Relaxed surfaces of Sc5SeS4 (R-3m)

Miller indices refer to the conventional cell with roughly a = 3.7 Å, c = 45.6 Å. A slab's termination, or an adsorbate's site, needn't be the most stable one. Unless it was free, the lattice is the bulk crystal's, which may come from another functional.

A (1 0 -1 10) slab (16 S, 20 Sc and 4 Se atoms), relaxed in r2SCAN:
40
Lattice="3.7172 0 0 0 18.6077 0 0 0 23.0257" pbc="T T F"
Se 1.859 5.588 7.264
S 1.859 9.403 7.307
S 1.859 1.783 7.423
S 1.859 16.741 7.418
S 1.859 13.081 7.483
Sc 0 7.638 7.655
Sc 0 3.59 7.757
Sc 0 11.179 7.778
Sc 0 14.955 7.797
Sc 0 18.544 7.782
Sc 1.859 9.457 9.934
Sc 1.859 1.868 10.087
Sc 1.859 5.42 10.075
Sc 1.859 16.741 10.07
S 0 3.659 10.245
Sc 1.859 13.065 10.164
Se 0 7.449 10.259
S 0 11.234 10.292
S 0 14.912 10.287
S 0 18.597 10.279
S 1.859 1.84 12.738
S 1.859 5.518 12.734
S 1.859 16.762 12.747
Se 1.859 9.302 12.766
S 1.859 13.092 12.78
Sc 0 3.687 12.862
Sc 0 14.884 12.939
Sc 0 0.01 12.955
Sc 0 11.331 12.951
Sc 0 7.295 13.092
Sc 1.859 1.796 15.229
Sc 1.859 5.572 15.248
Sc 1.859 16.815 15.244
Sc 1.859 13.161 15.268
Sc 1.859 9.113 15.371
S 0 3.671 15.543
S 0 0.01 15.607
S 0 14.968 15.603
S 0 7.348 15.719
Se 0 11.164 15.762

A (10-17) slab (32 S, 40 Sc and 8 Se atoms), relaxed in r2SCAN:
80
Lattice="3.7172 0 0 0 33.9131 0 0 0 26.4443" pbc="T T F"
Se 0 20.696 7.261
Sc 1.859 22.468 7.819
S 0 24.347 7.848
Sc 0 5.648 7.904
S 1.859 7.365 7.852
Sc 0 9.047 8.548
S 0 27.913 8.543
S 1.859 10.925 8.559
Sc 1.859 26.047 8.557
S 1.859 14.486 9.076
S 0 31.473 9.058
Sc 0 12.657 9.175
Sc 1.859 29.658 9.161
S 0 1.143 9.573
Sc 0 16.244 9.648
S 1.859 18.063 9.61
Sc 1.859 33.21 9.653
Sc 0 19.85 9.815
Sc 1.859 2.904 9.967
Se 1.859 21.882 10.342
Se 0 4.887 10.35
Sc 1.859 6.929 10.487
Sc 0 23.969 10.482
S 0 8.674 10.982
S 1.859 25.652 10.987
Sc 1.859 10.475 11.243
Sc 0 27.417 11.203
S 0 12.268 11.615
S 1.859 29.241 11.61
Sc 1.859 14.105 11.729
Sc 0 31.105 11.704
S 0 15.906 12.113
S 1.859 32.868 12.13
Sc 0 0.771 12.228
Sc 1.859 17.74 12.262
S 0 19.552 12.518
S 1.859 2.574 12.56
Sc 0 4.331 12.966
Sc 1.859 21.288 12.993
Se 1.859 6.342 13.238
Se 0 23.293 13.206
Sc 0 8.347 13.451
Sc 1.859 25.304 13.478
S 1.859 10.083 13.926
S 0 27.061 13.884
Sc 0 11.895 14.183
Sc 1.859 28.864 14.216
S 1.859 13.729 14.331
S 0 30.68 14.315
Sc 0 15.53 14.715
Sc 1.859 32.443 14.741
S 0 0.394 14.834
S 1.859 17.367 14.829
Sc 1.859 2.218 15.241
Sc 0 19.16 15.201
S 0 3.983 15.458
S 1.859 20.961 15.462
Sc 1.859 5.666 15.962
Sc 0 22.706 15.957
Se 0 7.753 16.102
Se 1.859 24.749 16.094
Sc 0 26.731 16.477
Sc 1.859 9.785 16.629
S 0 11.572 16.834
Sc 1.859 13.391 16.796
Sc 0 30.338 16.791
S 1.859 28.492 16.871
Sc 1.859 16.979 17.269
Sc 0 33.89 17.284
S 0 15.149 17.368
S 1.859 32.075 17.386
S 1.859 1.722 17.902
Sc 0 3.588 17.887
S 0 18.71 17.886
Sc 1.859 20.588 17.897
Sc 1.859 23.987 18.541
S 1.859 5.288 18.597
Sc 0 7.167 18.626
S 0 22.27 18.593
Se 1.859 8.939 19.183
